Relaxed surfaces of CsSb8Te4Zr12Si12 (Fmmm)

Miller indices refer to the conventional cell with roughly a = 5.2 Å, b = 15.7 Å, c = 43.0 Å. A slab's termination, or an adsorbate's site, needn't be the most stable one. Unless it was free, the lattice is the bulk crystal's, which may come from another functional.

A (001) slab (2 Cs, 16 Sb, 24 Si, 8 Te and 24 Zr atoms), relaxed in r2SCAN+rVV10:
74
Lattice="8.2992 0 0 -3.3286 9.9709 0 0 0 37.8346" pbc="T T F"
Cs 0 0 8.394
Te 2.497 0.832 11.085
Te 4.145 4.153 11.075
Te 0.826 5.818 11.075
Te 2.474 9.138 11.085
Sb -0.827 2.488 11.197
Sb 5.798 7.482 11.197
Zr 4.979 1.668 12.421
Zr 1.664 3.332 12.42
Zr -1.664 4.985 12.416
Zr 3.307 6.639 12.42
Zr -0.009 8.303 12.421
Zr 0 0 12.46
Si 4.15 0 14.576
Si 6.631 0.833 14.577
Si 0.836 1.668 14.576
Si 3.319 2.493 14.576
Si 5.804 3.321 14.569
Si 0.002 4.155 14.568
Si 2.485 4.985 14.577
Si 4.969 5.816 14.568
Si -0.834 6.649 14.569
Si 1.652 7.478 14.577
Si 4.135 8.302 14.576
Si -1.66 9.138 14.577
Zr 2.491 0.832 16.679
Zr -0.832 2.495 16.669
Zr 4.147 4.155 16.676
Zr 0.824 5.816 16.676
Zr 5.802 7.476 16.669
Zr 2.48 9.139 16.679
Sb 0 0 17.98
Sb 4.979 1.663 17.985
Sb 1.658 3.325 17.984
Sb -1.664 4.985 17.984
Sb 3.312 6.646 17.984
Sb -0.008 8.308 17.984
Sb 2.488 0.83 19.85
Sb -0.832 2.493 19.854
Sb 4.146 4.155 19.85
Sb 0.826 5.818 19.851
Sb -2.497 7.478 19.851
Sb 2.48 9.139 19.851
Zr 4.976 1.661 21.155
Zr 1.659 3.324 21.155
Zr -1.664 4.988 21.165
Zr 3.315 6.648 21.159
Zr -0.008 8.309 21.159
Zr 4.97 9.969 21.165
Si 4.148 0 23.258
Si 6.631 0.824 23.258
Si 0.837 1.66 23.258
Si 3.317 2.493 23.259
Si 5.798 3.325 23.258
Si 0.004 4.161 23.258
Si 2.486 4.986 23.258
Si 4.972 5.814 23.265
Si -0.83 6.648 23.266
Si 1.653 7.478 23.257
Si 4.137 8.308 23.266
Si -1.666 9.142 23.265
Zr 2.488 0.825 25.413
Zr -0.832 2.493 25.375
Zr 4.147 4.161 25.413
Zr 0.832 5.825 25.415
Zr -2.496 7.478 25.419
Zr 2.475 9.132 25.415
Sb 8.294 0.004 26.638
Sb -1.659 4.981 26.637
Te 4.97 1.66 26.75
Te 1.664 3.325 26.749
Te 3.313 6.646 26.759
Te -0.007 8.311 26.759
Cs -0.832 2.493 29.441

A (010) slab (3 Cs, 24 Sb, 36 Si, 12 Te and 36 Zr atoms), relaxed in r2SCAN+rVV10:
111
Lattice="5.2559 0 0 2.6279 21.4546 0 0 0 39.9963" pbc="T T F"
Te 2.675 3.278 9.102
Sb 5.303 9.538 9.069
Sb 2.675 11.917 9.069
Te 5.303 18.177 9.102
Si 5.303 6.971 9.222
Si 2.675 14.484 9.222
Zr 2.675 8.246 9.636
Zr 5.303 13.209 9.636
Zr 5.303 4.277 9.737
Zr 2.675 17.177 9.737
Si 1.442 6.277 11.088
Si 3.908 6.277 11.088
Si 4.07 15.177 11.088
Si 6.536 15.177 11.088
Cs 2.675 0 11.363
Zr 5.303 8.476 12.017
Sb 2.675 9.795 11.983
Sb 5.303 11.66 11.983
Zr 2.675 12.979 12.017
Sb 5.303 2.825 12.144
Sb 2.675 18.629 12.144
Zr 2.675 4.157 12.182
Zr 5.303 17.298 12.182
Si 1.344 6.363 13.531
Si 4.007 6.363 13.531
Si 3.972 15.091 13.531
Si 6.635 15.091 13.531
Zr 2.675 8.508 14.7
Sb 5.303 9.782 14.706
Sb 2.675 11.672 14.706
Zr 5.303 12.947 14.7
Te 2.675 2.817 14.777
Zr 5.303 4.222 14.775
Zr 2.675 17.232 14.775
Te 5.303 18.637 14.777
Si 1.369 6.396 16.098
Si 3.981 6.396 16.098
Si 3.997 15.058 16.098
Si 6.609 15.059 16.098
Sb 2.675 9.783 17.339
Sb 5.303 11.672 17.339
Te 5.303 2.902 17.387
Zr 2.675 4.24 17.375
Zr 5.303 8.514 17.353
Zr 2.675 12.941 17.353
Zr 5.303 17.215 17.375
Te 2.675 18.553 17.387
Si 1.371 6.403 18.673
Si 3.979 6.404 18.673
Si 3.999 15.051 18.673
Si 6.607 15.051 18.673
Cs 0.048 0 19.998
Sb 2.675 3.023 19.998
Zr 5.303 4.284 19.998
Zr 2.675 8.499 19.998
Sb 5.303 9.794 19.998
Sb 2.675 11.661 19.998
Zr 5.303 12.955 19.998
Zr 2.675 17.171 19.998
Sb 5.303 18.432 19.998
Si 1.371 6.403 21.323
Si 3.979 6.404 21.323
Si 3.999 15.051 21.323
Si 6.607 15.051 21.323
Te 5.303 2.902 22.61
Zr 2.675 4.24 22.621
Zr 5.303 8.514 22.643
Zr 2.675 12.941 22.643
Zr 5.303 17.215 22.621
Te 2.675 18.553 22.61
Sb 2.675 9.783 22.657
Sb 5.303 11.672 22.657
Si 1.369 6.396 23.898
Si 3.981 6.396 23.898
Si 3.997 15.058 23.898
Si 6.609 15.059 23.898
Te 2.675 2.817 25.219
Zr 5.303 4.222 25.222
Zr 2.675 17.232 25.222
Te 5.303 18.637 25.219
Zr 2.675 8.508 25.296
Sb 5.303 9.782 25.29
Sb 2.675 11.672 25.29
Zr 5.303 12.947 25.296
Si 1.344 6.363 26.465
Si 4.007 6.363 26.465
Si 3.972 15.091 26.465
Si 6.635 15.091 26.465
Zr 2.675 4.157 27.815
Zr 5.303 17.298 27.815
Sb 5.303 2.825 27.852
Sb 2.675 18.629 27.852
Zr 5.303 8.476 27.979
Sb 2.675 9.795 28.014
Sb 5.303 11.66 28.014
Zr 2.675 12.979 27.979
Cs 2.675 0 28.633
Si 1.442 6.277 28.909
Si 3.908 6.277 28.909
Si 4.07 15.177 28.909
Si 6.536 15.177 28.909
Zr 5.303 4.277 30.259
Zr 2.675 17.177 30.259
Zr 2.675 8.246 30.361
Zr 5.303 13.209 30.361
Si 5.303 6.971 30.775
Si 2.675 14.484 30.775
Te 2.675 3.278 30.894
Sb 5.303 9.538 30.928
Sb 2.675 11.917 30.928
Te 5.303 18.177 30.894

A (133) slab (3 Cs, 24 Sb, 36 Si, 12 Te and 36 Zr atoms), relaxed in r2SCAN+rVV10:
111
Lattice="11.1411 0 0 -5.5623 22.166 0 0 0 28.6243" pbc="T T F"
Te 3.762 19.364 7.928
Si 0.035 15.973 9.249
Si -3.741 15.964 9.26
Sb 0.032 10.591 9.434
Sb 3.73 10.597 9.449
Sb 7.432 10.575 9.445
Si 3.709 15.883 9.353
Sb 1.882 5.181 9.515
Te 9.331 3.722 9.648
Zr -1.858 17.841 9.764
Zr 2.017 17.993 9.75
Zr 5.436 17.954 9.753
Cs 10.501 0.123 10.328
Zr 0.029 13.504 10.331
Zr 7.407 13.494 10.323
Zr 3.705 13.481 10.413
Si 7.466 6.663 10.822
Si 0.07 6.7 10.869
Si 3.643 6.704 10.878
Si -1.856 15.494 10.88
Si 1.85 15.525 10.916
Si 5.576 15.507 10.936
Zr -1.852 8.727 11.012
Zr 5.582 8.71 11.014
Zr 1.856 8.754 11.04
Sb -1.846 11.726 11.641
Te -3.726 18.989 11.648
Te 0.014 18.977 11.622
Sb 1.848 11.725 11.709
Sb 5.563 11.691 11.682
Zr 7.566 4.158 11.842
Zr 0.011 4.219 11.905
Sb 3.73 18.833 11.886
Zr 3.556 4.248 11.95
Si 5.581 6.181 12.314
Si 9.29 6.231 12.42
Si 1.835 6.307 12.535
Si -3.713 15.029 12.673
Si 0.003 15.033 12.692
Si 3.722 15.042 12.76
Te 5.553 2.383 13.02
Te 1.809 2.31 13.205
Sb 0.003 9.428 13.176
Sb 3.706 9.424 13.177
Sb 7.437 9.418 13.153
Zr -1.856 17.117 13.199
Sb 9.313 2.36 13.319
Zr 1.851 17.09 13.29
Zr 5.581 17.103 13.302
Zr 7.438 12.477 13.829
Zr -0.015 12.506 13.892
Zr 3.721 12.512 13.917
Si 7.44 5.743 14.201
Si 3.694 5.767 14.249
Si -0.005 5.748 14.286
Si -1.854 14.551 14.338
Cs 1.86 21.233 14.312
Si 5.587 14.533 14.375
Si 1.842 14.556 14.423
Zr -1.845 7.794 14.733
Zr 5.561 7.787 14.707
Zr 1.844 7.822 14.795
Zr 3.701 3.196 15.323
Zr 7.43 3.209 15.334
Sb -0.031 17.939 15.305
Zr -0.004 3.183 15.426
Sb -1.862 10.872 15.449
Sb 5.576 10.876 15.447
Te -3.668 17.989 15.419
Sb 1.844 10.882 15.471
Te 3.728 17.917 15.604
Si 5.56 5.258 15.864
Si 9.279 5.267 15.933
Si 1.853 5.27 15.951
Si 7.447 13.992 16.089
Si -0.008 14.069 16.205
Si 3.7 14.119 16.31
Sb 5.552 1.466 16.738
Zr -1.871 16.081 16.72
Zr 5.726 16.052 16.674
Zr 1.715 16.141 16.782
Sb 3.719 8.609 16.942
Sb 7.433 8.574 16.915
Te 1.867 1.311 16.976
Te 9.268 1.322 17.002
Sb -0.013 8.574 16.983
Zr 7.425 11.546 17.584
Zr -0.008 11.572 17.612
Zr 3.699 11.59 17.61
Si -0.003 4.806 17.745
Si 3.706 4.793 17.688
Si 7.431 4.775 17.709
Si 5.639 13.595 17.747
Si -1.93 13.6 17.755
Si 1.815 13.637 17.802
Zr 5.577 6.819 18.212
Zr 1.875 6.805 18.302
Zr 9.252 6.795 18.293
Cs -1.219 20.176 18.296
Zr 3.846 2.346 18.871
Zr 7.265 2.306 18.874
Zr -0.001 2.459 18.86
Te -0.05 16.578 18.976
Sb -3.742 15.118 19.109
Sb -1.891 9.708 19.19
Sb 1.85 9.725 19.18
Sb 5.551 9.703 19.175
Si 5.572 4.416 19.271
Si 1.881 4.336 19.364
Si 9.246 4.327 19.376
Te 5.519 0.935 20.697

A (101) slab (4 Cs, 32 Sb, 48 Si, 16 Te and 48 Zr atoms), relaxed in r2SCAN+rVV10 with the first 58 atoms held:
148
Lattice="15.7442 0 0 0 21.615 0 0 0 26.462" pbc="T T F"
Si 1.318 6.818 11.324
Si 3.936 6.821 11.326
Si 6.554 6.818 11.329
Si 9.19 6.818 11.329
Si 11.808 6.821 11.326
Si 14.426 6.818 11.324
Zr 2.627 17.737 11.313
Zr 7.872 17.715 11.315
Zr 13.117 17.737 11.313
Zr 0 13.515 11.83
Zr 5.247 13.507 11.831
Zr 10.497 13.507 11.831
Sb 2.624 12.214 11.989
Sb 7.872 12.216 11.989
Sb 13.12 12.214 11.989
Sb 0 10.358 12.216
Sb 5.248 10.359 12.216
Sb 10.496 10.359 12.216
Zr 2.625 9.067 12.375
Zr 7.872 9.059 12.376
Zr 13.12 9.067 12.375
Zr 5.245 4.837 12.893
Zr 10.499 4.837 12.893
Zr 0 4.859 12.89
Si 1.318 15.755 12.877
Si 3.936 15.753 12.879
Si 6.554 15.756 12.881
Si 9.19 15.756 12.881
Si 11.808 15.753 12.879
Si 14.426 15.755 12.877
Sb 7.872 3.626 13.041
Te 2.629 3.511 13.055
Te 13.116 3.511 13.055
Cs 0 0.639 13.407
Sb 7.872 19.267 13.773
Te 2.629 19.382 13.759
Te 13.116 19.382 13.759
Si 1.318 7.138 13.937
Si 3.936 7.14 13.934
Si 6.554 7.137 13.932
Si 9.19 7.137 13.932
Si 11.808 7.14 13.934
Si 14.426 7.138 13.937
Zr 0 18.034 13.924
Zr 5.245 18.056 13.921
Zr 10.499 18.056 13.921
Zr 2.625 13.826 14.439
Zr 7.872 13.834 14.438
Zr 13.12 13.826 14.439
Sb 0 12.535 14.597
Sb 5.248 12.534 14.597
Sb 10.496 12.534 14.597
Sb 2.624 10.679 14.825
Sb 7.872 10.677 14.825
Sb 13.12 10.679 14.825
Zr 0 9.378 14.984
Zr 5.247 9.386 14.983
Zr 10.497 9.386 14.983
Sb 7.872 16.449 7.974
Te 2.609 17.956 8.032
Te 13.135 17.956 8.032
Cs 0 0.011 8.203
Sb 7.872 8.9 8.373
Si 6.54 6.549 8.92
Si 9.205 6.549 8.92
Si 3.97 6.618 8.921
Si 11.774 6.618 8.921
Zr 5.207 17.12 8.897
Zr 10.537 17.12 8.897
Si 1.37 6.55 8.967
Si 14.374 6.55 8.967
Sb 2.68 9.286 9.021
Sb 13.065 9.286 9.021
Zr 0 17.322 8.965
Sb 0 11.991 9.112
Sb 5.289 12.03 9.082
Sb 10.456 12.03 9.082
Zr 2.634 13.217 9.35
Zr 13.11 13.217 9.35
Zr 7.872 13.364 9.268
Zr 0 8.739 9.739
Sb 0 3.793 9.815
Zr 5.329 8.843 9.827
Zr 10.416 8.843 9.827
Te 5.273 3.291 10.219
Te 10.471 3.291 10.219
Zr 2.694 4.637 10.323
Zr 7.872 4.628 10.289
Zr 13.05 4.637 10.323
Si 1.337 15.445 10.383
Si 3.848 15.426 10.39
Si 11.897 15.426 10.39
Si 14.407 15.445 10.383
Si 6.624 15.459 10.488
Si 9.121 15.459 10.488
Te 5.283 19.099 10.927
Te 10.461 19.099 10.927
Cs 7.872 0.433 10.983
Sb 0 19.111 11.103
Si 1.323 16.045 15.327
Si 14.421 16.045 15.327
Si 3.967 16.042 15.382
Si 6.55 16.045 15.386
Si 9.194 16.045 15.386
Si 11.778 16.042 15.382
Zr 2.608 5.171 15.517
Zr 7.872 5.219 15.471
Zr 13.136 5.171 15.517
Sb 0 3.822 15.729
Cs 7.872 0.855 15.9
Te 5.284 3.839 15.917
Te 10.461 3.839 15.917
Si 6.64 7.458 16.311
Si 9.104 7.458 16.311
Si 1.33 7.454 16.414
Si 3.823 7.48 16.397
Si 11.921 7.48 16.397
Si 14.415 7.454 16.414
Zr 2.697 18.225 16.446
Zr 13.047 18.225 16.446
Zr 7.872 18.241 16.49
Te 5.274 19.56 16.589
Te 10.471 19.56 16.589
Zr 0 14.128 17.018
Zr 5.298 14.057 16.984
Zr 10.447 14.057 16.984
Sb 0 18.947 17.058
Zr 7.872 9.549 17.549
Zr 2.636 9.675 17.469
Zr 13.108 9.675 17.469
Sb 0 10.889 17.699
Sb 5.284 10.877 17.718
Sb 10.46 10.877 17.718
Sb 2.656 13.563 17.744
Sb 13.088 13.563 17.744
Si 1.335 16.309 17.7
Si 14.409 16.309 17.7
Si 3.939 16.259 17.815
Si 6.561 16.309 17.8
Si 9.183 16.309 17.8
Si 11.805 16.259 17.815
Zr 0 5.576 17.872
Zr 5.209 5.848 17.926
Zr 10.536 5.848 17.926
Sb 7.872 13.901 18.287
Te 2.632 5.125 18.815
Te 13.112 5.125 18.815
Sb 7.872 6.584 18.861

A (113) slab (3 Cs, 24 Sb, 36 Si, 12 Te and 36 Zr atoms), relaxed in r2SCAN+rVV10 with the first 47 atoms held:
111
Lattice="8.2992 0 0 2.4964 22.7206 0 0 0 30.5964" pbc="T T F"
Zr 3.329 7.296 12.643
Si 4.996 9.586 12.561
Sb 4.993 22.34 12.607
Sb 4.161 15.116 12.729
Sb 6.65 13.076 12.898
Te 5.822 5.74 12.982
Zr 7.485 20.914 12.991
Si 5.828 18.605 13.064
Si 7.478 9.315 13.346
Zr 9.138 11.573 13.254
Si 8.31 18.329 13.849
Zr 6.65 16.07 13.941
Si 1.662 9.038 14.131
Zr 8.304 6.729 14.204
Te 9.967 21.903 14.213
Sb 9.138 14.568 14.297
Sb 3.329 12.527 14.466
Sb 2.496 5.303 14.588
Si 2.494 18.058 14.634
Zr 4.161 20.347 14.552
Zr 5.818 11.026 14.823
Si 4.162 8.764 14.919
Si 4.994 17.783 15.423
Zr 3.329 15.531 15.513
Si 6.646 8.494 15.7
Zr 4.988 6.181 15.775
Te 6.654 21.355 15.785
Sb 5.818 14.02 15.867
Cs 1.664 1.641 15.951
Sb 8.306 11.982 16.036
Te 7.47 4.647 16.118
Zr 9.136 19.821 16.128
Si 7.478 17.508 16.202
Zr 2.496 10.471 16.39
Si 9.13 8.219 16.48
Si 9.962 17.239 16.984
Zr 8.306 14.976 17.08
Si 3.331 7.945 17.268
Sb 3.329 20.699 17.315
Zr 1.664 5.655 17.351
Sb 2.496 13.475 17.436
Sb 4.986 11.435 17.605
Te 4.158 4.1 17.69
Zr 5.821 19.274 17.699
Si 4.163 16.964 17.772
Zr 7.474 9.932 17.961
Si 5.814 7.674 18.054
Sb 8.576 14.957 8.041
Zr 2.418 13.136 8.642
Si 9.259 10.822 8.781
Si 5.817 19.101 8.816
Te 1.036 0.353 9.031
Zr 8.113 17.708 9.267
Si 9.961 19.592 9.262
Sb 4.456 7.921 9.423
Sb 5.036 14.114 9.436
Sb 2.476 16.673 9.362
Zr 1.699 8.42 9.697
Si 3.18 10.628 9.704
Zr 5.729 21.677 9.927
Zr 7.547 12.708 10.065
Si 3.937 19.555 10.083
Si 5.884 10.369 10.415
Te 5.79 0.004 10.672
Zr 4.98 17.079 10.756
Si 8.326 10.128 11.006
Si 6.74 19.312 10.987
Sb 7.464 15.636 11.118
Cs 3.327 3.096 11.165
Te 0.844 6.181 11.249
Zr 6.682 7.872 11.191
Sb 1.69 13.661 11.306
Zr 2.518 21.421 11.343
Si 9.127 19.116 11.525
Zr 4.204 12.162 11.64
Si 2.492 9.842 11.901
Zr 9.971 16.591 12.335
Si 3.357 18.814 12.351
Si 6.624 16.698 18.466
Si 8.324 7.413 18.728
Zr 5.006 14.392 18.728
Zr 6.629 5.098 18.909
Sb 7.516 12.901 19.04
Te 8.31 20.348 19
Sb 0.849 3.581 19.237
Sb 1.675 10.901 19.237
Si 9.087 16.407 19.21
Zr 2.433 18.647 19.257
Zr 4.172 9.411 19.504
Si 2.501 7.167 19.613
Si 3.129 16.083 19.77
Si 4.986 6.885 20.252
Zr 1.754 13.785 20.255
Zr 3.268 4.6 20.527
Zr 7.479 18.16 20.653
Cs 0.07 0.112 20.789
Te 4.851 19.511 20.805
Si 7.552 6.685 20.905
Sb 4.289 12.336 20.913
Si 6.188 15.817 20.915
Zr 9.115 8.894 21.024
Te 5.791 3.332 21.315
Si 8.504 15.674 21.445
Sb 6.282 9.148 21.465
Si 1.572 6.498 21.808
Zr 6.83 13.392 21.753
Zr 8.42 4.202 21.851
Zr 4.091 17.01 21.911
Sb 9.021 11.622 22.187
Sb 9.671 17.879 22.447
Te 2.284 2.8 22.781

A (102) slab (5 Cs, 40 Sb, 60 Si, 20 Te and 60 Zr atoms), relaxed in r2SCAN+rVV10 with the first 71 atoms held:
185
Lattice="15.7442 0 0 -7.8721 22.089 0 0 0 28.92" pbc="T T F"
Zr 0 5.38 12.283
Zr 5.245 5.358 12.289
Zr 10.499 5.358 12.289
Te 2.629 4.061 12.606
Te 13.116 4.061 12.606
Sb 7.872 4.173 12.579
Zr -2.625 14.467 12.763
Zr 2.625 14.467 12.763
Zr 7.872 14.475 12.761
Si 6.554 7.765 13.049
Si 9.19 7.765 13.049
Si -1.318 7.766 13.054
Si 1.318 7.766 13.054
Si 3.936 7.768 13.051
Si 11.808 7.768 13.051
Sb 0 13.204 13.072
Sb 5.248 13.203 13.073
Sb 10.496 13.203 13.073
Cs 0 1.251 13.295
Sb -2.624 11.387 13.517
Sb 2.624 11.387 13.517
Sb 7.872 11.386 13.518
Si -3.936 16.822 13.539
Si -1.318 16.825 13.541
Si 1.318 16.825 13.541
Si 3.936 16.822 13.539
Si 6.554 16.824 13.536
Si 9.19 16.824 13.536
Zr 0 10.115 13.829
Zr 5.247 10.123 13.827
Zr 10.497 10.123 13.827
Sb 0 20.417 14.011
Te -5.244 20.529 13.984
Te 5.244 20.529 13.984
Zr -2.627 19.232 14.301
Zr 2.627 19.232 14.301
Zr 7.872 19.21 14.307
Zr 2.627 5.984 14.841
Zr 7.872 6.005 14.836
Zr 13.117 5.984 14.841
Sb 0 4.799 15.131
Te 5.244 4.687 15.159
Te 10.501 4.687 15.159
Zr -5.247 15.093 15.315
Zr 0 15.1 15.313
Zr 5.247 15.093 15.315
Si -1.318 8.391 15.602
Si 1.318 8.391 15.602
Si 3.936 8.394 15.604
Si 6.554 8.392 15.606
Si 9.19 8.392 15.606
Si 11.808 8.394 15.604
Sb -2.624 13.828 15.625
Sb 2.624 13.828 15.625
Sb 7.872 13.83 15.625
Cs 7.872 1.876 15.847
Sb 0 12.011 16.07
Sb 5.248 12.013 16.07
Sb 10.496 12.013 16.07
Si -3.936 17.447 16.091
Si -1.318 17.449 16.088
Si 1.318 17.449 16.088
Si 3.936 17.447 16.091
Si 6.554 17.45 16.093
Si 9.19 17.45 16.093
Zr -2.625 10.748 16.38
Zr 2.625 10.748 16.38
Zr 7.872 10.74 16.381
Te -2.629 21.154 16.536
Te 2.629 21.154 16.536
Sb 7.872 21.042 16.563
Sb -2.671 7.75 8.101
Sb 2.671 7.75 8.101
Sb 7.872 7.773 8.078
Cs 0 0.142 8.432
Sb 0 18.405 8.472
Si -3.928 15.619 8.699
Si 3.928 15.619 8.699
Si 6.557 15.656 8.743
Si 9.187 15.656 8.743
Te -5.28 19.124 8.691
Te 5.28 19.124 8.691
Si -1.345 15.685 8.836
Si 1.345 15.685 8.836
Zr 0 8.462 8.885
Zr 5.271 8.619 8.897
Zr 10.473 8.619 8.897
Sb 7.872 13.241 9.121
Zr -2.683 17.918 9.309
Zr 2.683 17.918 9.309
Zr 7.872 17.927 9.27
Sb 0 4.007 9.42
Te 5.266 3.834 9.475
Te 10.479 3.834 9.475
Sb -2.657 13.167 9.483
Sb 2.657 13.167 9.483
Zr 2.63 4.964 9.839
Zr 7.872 4.999 9.824
Zr 13.114 4.964 9.839
Zr 0 13.88 10.236
Zr 5.276 13.856 10.296
Zr 10.468 13.856 10.296
Sb 0 10.729 10.644
Cs 7.872 0.739 10.679
Si -1.368 7.17 10.737
Si 1.368 7.17 10.737
Si 3.931 7.179 10.704
Si 6.576 7.172 10.717
Si 9.168 7.172 10.717
Si 11.813 7.179 10.704
Sb 5.267 10.79 10.713
Sb 10.477 10.79 10.713
Si -3.961 16.229 11.086
Si 3.961 16.229 11.086
Si 6.55 16.244 11.097
Si 9.195 16.244 11.097
Si -1.325 16.243 11.152
Si 1.325 16.243 11.152
Zr -2.636 9.509 11.26
Zr 2.636 9.509 11.26
Zr 7.872 9.49 11.269
Sb 7.872 19.878 11.444
Te -2.6 19.984 11.371
Te 2.6 19.984 11.371
Zr -5.255 18.637 11.71
Zr 0 18.576 11.712
Zr 5.255 18.637 11.71
Zr -5.264 19.868 16.841
Zr 5.264 19.868 16.841
Zr 0 19.804 16.91
Zr 0 6.645 17.429
Zr 5.252 6.585 17.436
Zr 10.493 6.585 17.436
Sb 7.872 5.384 17.701
Te 2.593 5.241 17.771
Te 13.152 5.241 17.771
Zr -2.641 15.683 17.888
Zr 2.641 15.683 17.888
Zr 7.872 15.721 17.871
Si -1.319 8.983 17.996
Si 1.319 8.983 17.996
Si 3.964 8.995 18.047
Si 6.55 8.976 18.047
Si 9.194 8.976 18.047
Si 11.78 8.995 18.047
Sb 0 14.471 18.328
Si -1.491 18.013 18.388
Si 1.491 18.013 18.388
Si 6.588 18.045 18.426
Si 9.156 18.045 18.426
Si -3.968 18.057 18.442
Si 3.968 18.057 18.442
Cs 0 2.388 18.486
Sb 5.271 14.448 18.462
Sb 10.474 14.448 18.462
Zr 0 11.344 18.899
Zr 5.301 11.36 18.851
Zr 10.444 11.36 18.851
Zr 7.872 20.214 19.331
Zr -2.67 20.281 19.272
Zr 2.67 20.281 19.272
Sb -2.665 12.077 19.531
Sb 2.665 12.077 19.531
Te -5.29 21.409 19.638
Te 5.29 21.409 19.638
Zr 2.677 7.312 19.823
Zr 13.067 7.312 19.823
Sb 0 21.205 19.849
Zr 7.872 7.26 19.901
Sb 7.872 11.943 20.13
Si -1.338 9.551 20.321
Si 1.338 9.551 20.321
Zr -5.272 16.643 20.272
Zr 5.272 16.643 20.272
Te 5.254 6.179 20.443
Te 10.49 6.179 20.443
Si 6.547 9.537 20.411
Si 9.197 9.537 20.411
Si 3.925 9.616 20.427
Si 11.82 9.616 20.427
Zr 0 18.384 20.51
Sb 0 6.857 20.685
Sb 7.872 17.467 21.096
Sb -2.706 17.662 21.064
Sb 2.706 17.662 21.064
